Relaxed surfaces of Sc3MgN (Pm-3m)

Miller indices refer to the conventional cell with roughly a = 4.5 Å. A slab's termination, or an adsorbate's site, needn't be the most stable one. Unless it was free, the lattice is the bulk crystal's, which may come from another functional.

A (100) slab (2 Mg, 2 N and 6 Sc atoms), relaxed in RPBE with the first 5 atoms held:
10
Lattice="4.564 0 0 0 4.564 0 0 0 21.746" pbc="T T F"
Sc 2.282 0 6.204
Sc 0 2.282 6.204
N 2.282 2.282 6.302
Mg 0 0 8.482
Sc 2.282 2.282 8.482
Sc 2.282 0 10.767
Sc 0 2.282 10.767
N 2.282 2.282 10.782
Sc 2.282 2.282 12.89
Mg 0 0 12.973

A (100) slab with O added as an adsorbate (4 Mg, 4 N, 1 O and 12 Sc atoms), relaxed in RPBE with the first 10 atoms held:
21
Lattice="4.564 4.564 0 -4.564 4.564 0 0 0 21.746" pbc="T T F"
Mg 0 0 6.28
Mg 0 4.564 6.28
Sc -2.282 2.282 6.368
Sc 2.282 2.282 6.368
N -2.282 2.282 8.482
Sc 0 2.282 8.482
N 2.282 2.282 8.482
Sc -2.282 4.564 8.482
Sc 2.282 4.564 8.482
Sc 0 6.846 8.482
Mg 0 0 10.68
Sc -2.282 2.282 10.769
Sc 2.282 2.282 10.769
Mg 0 4.564 10.814
N -2.281 2.283 12.928
N 2.282 2.282 12.927
Sc 0 2.198 13.064
Sc -2.366 4.564 13.064
Sc 2.366 4.564 13.064
Sc 0 6.93 13.064
O 0.002 0.002 13.494

A (100) slab with O added as an adsorbate (4 Mg, 4 N, 1 O and 12 Sc atoms), relaxed in RPBE with the first 10 atoms held:
21
Lattice="4.564 4.564 0 -4.564 4.564 0 0 0 21.746" pbc="T T F"
Sc 0 2.282 6.204
Sc -2.282 4.564 6.204
Sc 2.282 4.564 6.204
Sc 0 6.846 6.204
N -2.282 2.282 6.302
N 2.282 2.282 6.302
Mg 0 0 8.482
Sc -2.282 2.282 8.482
Sc 2.282 2.282 8.482
Mg 0 4.564 8.482
Sc 0 2.282 10.716
Sc 0 6.846 10.716
N 2.282 2.285 10.794
Sc -2.282 4.564 10.84
Sc 2.282 4.564 10.76
N 2.282 6.843 10.794
Sc 2.282 2.448 12.929
Sc 2.282 6.68 12.929
Mg -4.497 4.564 13.014
Mg -0.067 4.564 13.014
O 2.282 4.564 13.082

A (100) slab with N added as an adsorbate (4 Mg, 5 N and 12 Sc atoms), relaxed in RPBE with the first 10 atoms held:
21
Lattice="4.564 4.564 0 -4.564 4.564 0 0 0 21.746" pbc="T T F"
Mg 0 0 6.28
Mg 0 4.564 6.28
Sc -2.282 2.282 6.368
Sc 2.282 2.282 6.368
N -2.282 2.282 8.482
Sc 0 2.282 8.482
N 2.282 2.282 8.482
Sc -2.282 4.564 8.482
Sc 2.282 4.564 8.482
Sc 0 6.846 8.482
Mg 0 0 10.738
Sc -2.282 2.282 10.737
Sc 2.282 2.282 10.737
Mg 0 4.564 10.789
N -2.282 2.283 12.893
N 2.282 2.283 12.893
Sc 0 2.177 13.021
Sc -2.388 4.564 13.022
Sc 2.388 4.564 13.022
Sc 0 6.952 13.022
N 0 0.001 13.215

A (100) slab with N added as an adsorbate (4 Mg, 5 N and 12 Sc atoms), relaxed in RPBE with the first 10 atoms held:
21
Lattice="4.564 4.564 0 -4.564 4.564 0 0 0 21.746" pbc="T T F"
Sc 0 2.282 6.204
Sc -2.282 4.564 6.204
Sc 2.282 4.564 6.204
Sc 0 6.846 6.204
N -2.282 2.282 6.302
N 2.282 2.282 6.302
Mg 0 0 8.482
Sc -2.282 2.282 8.482
Sc 2.282 2.282 8.482
Mg 0 4.564 8.482
Sc 0 2.282 10.72
Sc 0 6.846 10.72
N -2.282 2.283 10.786
Sc -2.282 4.564 10.786
Sc 2.282 4.564 10.844
N -2.282 6.845 10.786
Sc -2.282 2.45 12.949
Sc -2.282 6.677 12.949
Mg -4.555 4.564 13.027
N -2.282 4.563 12.986
Mg -0.009 4.564 13.027

A (100) slab with H added as an adsorbate (1 H, 4 Mg, 4 N and 12 Sc atoms), relaxed in RPBE with the first 10 atoms held:
21
Lattice="4.564 4.564 0 -4.564 4.564 0 0 0 21.746" pbc="T T F"
Mg 0 0 6.28
Mg 0 4.564 6.28
Sc -2.282 2.282 6.368
Sc 2.282 2.282 6.368
N -2.282 2.282 8.482
Sc 0 2.282 8.482
N 2.282 2.282 8.482
Sc -2.282 4.564 8.482
Sc 2.282 4.564 8.482
Sc 0 6.846 8.482
Mg 0 0 10.749
Sc -2.282 2.282 10.785
Sc 2.282 2.282 10.785
Mg 0 4.564 10.786
N -2.282 2.282 12.994
N 2.282 2.282 12.994
Sc 0 2.287 13.05
Sc -2.277 4.564 13.05
Sc 2.277 4.564 13.05
Sc 0 6.841 13.05
H 0 0 13.767

A (100) slab with H added as an adsorbate (1 H, 4 Mg, 4 N and 12 Sc atoms), relaxed in RPBE with the first 10 atoms held:
21
Lattice="4.564 4.564 0 -4.564 4.564 0 0 0 21.746" pbc="T T F"
Sc 0 2.282 6.204
Sc -2.282 4.564 6.204
Sc 2.282 4.564 6.204
Sc 0 6.846 6.204
N -2.282 2.282 6.302
N 2.282 2.282 6.302
Mg 0 0 8.482
Sc -2.282 2.282 8.482
Sc 2.282 2.282 8.482
Mg 0 4.564 8.482
N -2.275 2.283 10.787
Sc 0 2.289 10.786
N 2.275 2.283 10.787
Sc -2.289 4.565 10.759
Sc 2.289 4.565 10.759
Sc 0 6.84 10.764
Sc -2.25 2.281 12.896
Sc 2.25 2.281 12.896
H 0 2.328 12.953
Mg 0 4.665 12.963
Mg 0 9.025 12.965

A (100) slab with OH added as an adsorbate (1 H, 4 Mg, 4 N, 1 O and 12 Sc atoms), relaxed in RPBE with the first 10 atoms held:
22
Lattice="4.564 4.564 0 -4.564 4.564 0 0 0 21.746" pbc="T T F"
Mg 0 0 6.28
Mg 0 4.564 6.28
Sc -2.282 2.282 6.368
Sc 2.282 2.282 6.368
N -2.282 2.282 8.482
Sc 0 2.282 8.482
N 2.282 2.282 8.482
Sc -2.282 4.564 8.482
Sc 2.282 4.564 8.482
Sc 0 6.846 8.482
Mg 0 0 10.717
Sc -2.282 2.282 10.792
Sc 2.282 2.282 10.792
Mg 0 4.564 10.795
N -2.282 2.282 12.991
N 2.282 2.282 12.991
Sc 0 2.266 13.077
Sc -2.298 4.564 13.077
Sc 2.297 4.564 13.076
Sc 0 6.862 13.076
O 0 0 14.042
H 0 0.001 15.024

A (100) slab with OH added as an adsorbate (1 H, 4 Mg, 4 N, 1 O and 12 Sc atoms), relaxed in RPBE with the first 10 atoms held:
22
Lattice="4.564 4.564 0 -4.564 4.564 0 0 0 21.746" pbc="T T F"
Sc 0 2.282 6.204
Sc -2.282 4.564 6.204
Sc 2.282 4.564 6.204
Sc 0 6.846 6.204
N -2.282 2.282 6.302
N 2.282 2.282 6.302
Mg 0 0 8.482
Sc -2.282 2.282 8.482
Sc 2.282 2.282 8.482
Mg 0 4.564 8.482
Sc -2.289 4.564 10.569
N -2.289 2.318 10.796
Sc -0.015 2.302 10.817
Sc 2.314 4.564 10.824
N -2.289 6.81 10.796
Sc -0.015 6.826 10.817
Sc -2.383 2.764 12.983
Mg 0.287 4.564 13.03
Sc -2.383 6.364 12.983
Mg 4.19 4.564 13.21
O -3.003 4.564 14.236
H -2.977 4.564 15.21
